Relaxed structures: Fm-3m TiN(100) on P-3m1 SrZn2P2(0001)

5 cells of TiN(100) on 3 of SrZn2P2(0001), with [001] along [11-20]; the film is strained by −0.1% and −3.9% in the plane and +0.9% along its normal. The learned potential PET-MAD placed the film on the substrate, for up to three pairs of terminations. DFT then relaxed up to 6 Å on each side of the interface, with the rest of the substrate held and the rest of the film rigid, and the same atoms of each slab alone.

The interface (30 N, 24 P, 12 Sr, 30 Ti and 24 Zn atoms), relaxed in r2SCAN+rVV10:
120
Lattice="4.0681 0 0 -2.034 10.5691 0 0 0 53.76" pbc="T T F"
Zn 2.032 1.176 7.167
Zn -0.002 4.699 7.167
Zn 2.032 8.222 7.167
P -0.003 2.349 7.514
P 2.031 5.872 7.514
P -0.003 9.395 7.514
Sr 4.066 0.001 9.581
Sr 2.032 3.524 9.581
Sr -0.002 7.047 9.581
P 2.033 1.174 11.516
P -0.001 4.697 11.516
P 2.033 8.22 11.516
Zn 0 2.349 12.18
Zn 2.034 5.872 12.18
Zn 0 9.395 12.18
Zn 2.034 1.174 14.023
Zn 0 4.697 14.023
Zn 2.034 8.22 14.023
P 0 2.349 14.689
P 2.034 5.872 14.689
P 0 9.395 14.689
Sr 0 0 16.641
Sr 2.034 3.523 16.641
Sr 0 7.046 16.641
P 2.034 1.174 18.592
P 0 4.697 18.592
P 2.034 8.22 18.592
Zn 0 2.349 19.259
Zn 2.034 5.872 19.259
Zn 0 9.395 19.259
Zn 2.034 1.174 21.102
Zn 0 4.697 21.102
Zn 2.034 8.22 21.102
P 0 2.349 21.769
P 2.034 5.872 21.769
P 0 9.395 21.769
Sr 0 0 23.72
Sr 2.034 3.523 23.72
Sr 0 7.046 23.72
P 2.034 1.174 25.671
P 0 4.697 25.671
P 2.034 8.22 25.671
Zn 0 2.349 26.338
Zn 2.034 5.872 26.338
Zn 0 9.395 26.338
Zn 2.034 1.174 28.181
Zn 0 4.697 28.181
Zn 2.034 8.22 28.181
P 2.035 5.862 28.849
P 0.001 9.395 28.849
P 0 2.348 28.851
Sr 0.003 0.015 30.813
Sr 2.035 3.498 30.815
Sr 0.003 7.035 30.762
P 2.036 1.201 32.83
P 2.041 8.178 32.835
P 0.001 4.674 32.88
Zn 2.035 5.821 33.229
Zn 0.009 9.393 33.173
Zn 0.002 2.342 33.494
N 0.004 2.47 35.701
N 2.038 4.625 35.772
Ti 0.003 4.682 35.802
N 0.004 6.763 35.836
N 2.036 0.368 35.899
Ti 2.038 2.457 35.888
Ti 2.039 6.811 35.942
N 2.036 8.861 35.918
Ti 0.002 0.332 35.978
Ti 0.002 8.829 35.997
Ti 0.004 2.527 37.941
N 2.038 2.511 37.932
N 0.004 4.616 37.906
Ti 2.039 4.622 37.925
N 0.003 0.399 37.98
Ti 2.037 0.391 38.009
Ti 0.003 6.705 37.998
N 2.038 6.726 37.966
N 0.004 8.841 37.997
Ti 2.037 8.847 38.046
Ti 0.004 4.615 40.041
Ti 0.003 0.396 40.077
N 2.038 0.396 40.144
N 0.004 2.509 40.105
Ti 2.038 2.511 40.05
N 2.038 4.618 40.11
N 0.004 6.728 40.136
Ti 2.039 6.726 40.076
Ti 0.004 8.843 40.097
N 2.038 8.843 40.158
N 0.005 0.391 42.229
N 2.039 2.505 42.229
N 0.005 4.619 42.229
N 2.039 6.732 42.229
N 0.005 8.846 42.229
Ti 2.038 0.392 42.262
Ti 0.004 2.506 42.262
Ti 2.038 4.62 42.262
Ti 0.004 6.733 42.262
Ti 2.038 8.847 42.262
Ti 0.002 0.389 44.352
N 2.037 0.389 44.374
N 0.003 2.503 44.374
Ti 2.036 2.503 44.352
Ti 0.002 4.617 44.352
N 2.037 4.617 44.374
N 0.003 6.73 44.374
Ti 2.036 6.73 44.352
Ti 0.002 8.844 44.352
N 2.037 8.844 44.374
Ti 2.038 0.389 46.376
Ti 0.004 2.502 46.376
Ti 2.038 4.616 46.376
Ti 0.004 6.73 46.376
Ti 2.038 8.844 46.376
N 0.004 0.392 46.584
N 2.038 2.505 46.584
N 0.004 4.619 46.584
N 2.038 6.733 46.584
N 0.004 8.847 46.584

The strained slab of Fm-3m TiN(100) alone (30 N and 30 Ti atoms), relaxed in r2SCAN+rVV10:
60
Lattice="4.0681 0 0 -2.034 10.5691 0 0 0 24" pbc="T T F"
N 2.043 0.385 6.603
N 0.009 2.499 6.603
N 2.043 4.613 6.603
N 0.009 6.727 6.603
N 2.043 8.841 6.603
Ti 0.009 0.385 6.787
Ti 2.042 2.499 6.787
Ti 0.009 4.613 6.787
Ti 2.042 6.727 6.787
Ti 0.009 8.841 6.788
N 0.009 0.386 8.784
Ti 2.043 0.385 8.816
Ti 0.008 2.499 8.816
N 2.042 2.499 8.784
N 0.009 4.613 8.784
Ti 2.042 4.613 8.816
Ti 0.009 6.727 8.816
N 2.043 6.727 8.784
N 0.009 8.841 8.784
Ti 2.042 8.841 8.816
Ti 0.008 0.386 10.887
Ti 2.042 2.499 10.887
Ti 0.008 4.613 10.887
Ti 2.042 6.727 10.887
Ti 0.008 8.841 10.887
N 2.042 0.386 10.953
N 0.008 2.499 10.953
N 2.042 4.613 10.953
N 0.008 6.727 10.953
N 2.042 8.841 10.953
N 0.009 0.385 13.052
Ti 2.042 0.386 13.085
Ti 0.008 2.5 13.085
N 2.043 2.499 13.052
N 0.009 4.613 13.052
Ti 2.042 4.614 13.085
Ti 0.008 6.728 13.085
N 2.043 6.727 13.052
N 0.009 8.841 13.052
Ti 2.042 8.841 13.085
Ti 0.006 0.383 15.175
N 2.041 0.383 15.197
N 0.007 2.497 15.197
Ti 2.04 2.497 15.175
Ti 0.006 4.611 15.175
N 2.041 4.611 15.197
N 0.007 6.725 15.197
Ti 2.04 6.725 15.175
Ti 0.006 8.838 15.175
N 2.041 8.838 15.197
Ti 2.042 0.383 17.198
Ti 0.008 2.497 17.198
Ti 2.042 4.61 17.198
Ti 0.008 6.724 17.198
Ti 2.042 8.838 17.198
N 0.008 0.386 17.407
N 2.042 2.5 17.407
N 0.008 4.614 17.407
N 2.042 6.727 17.407
N 0.008 8.841 17.407
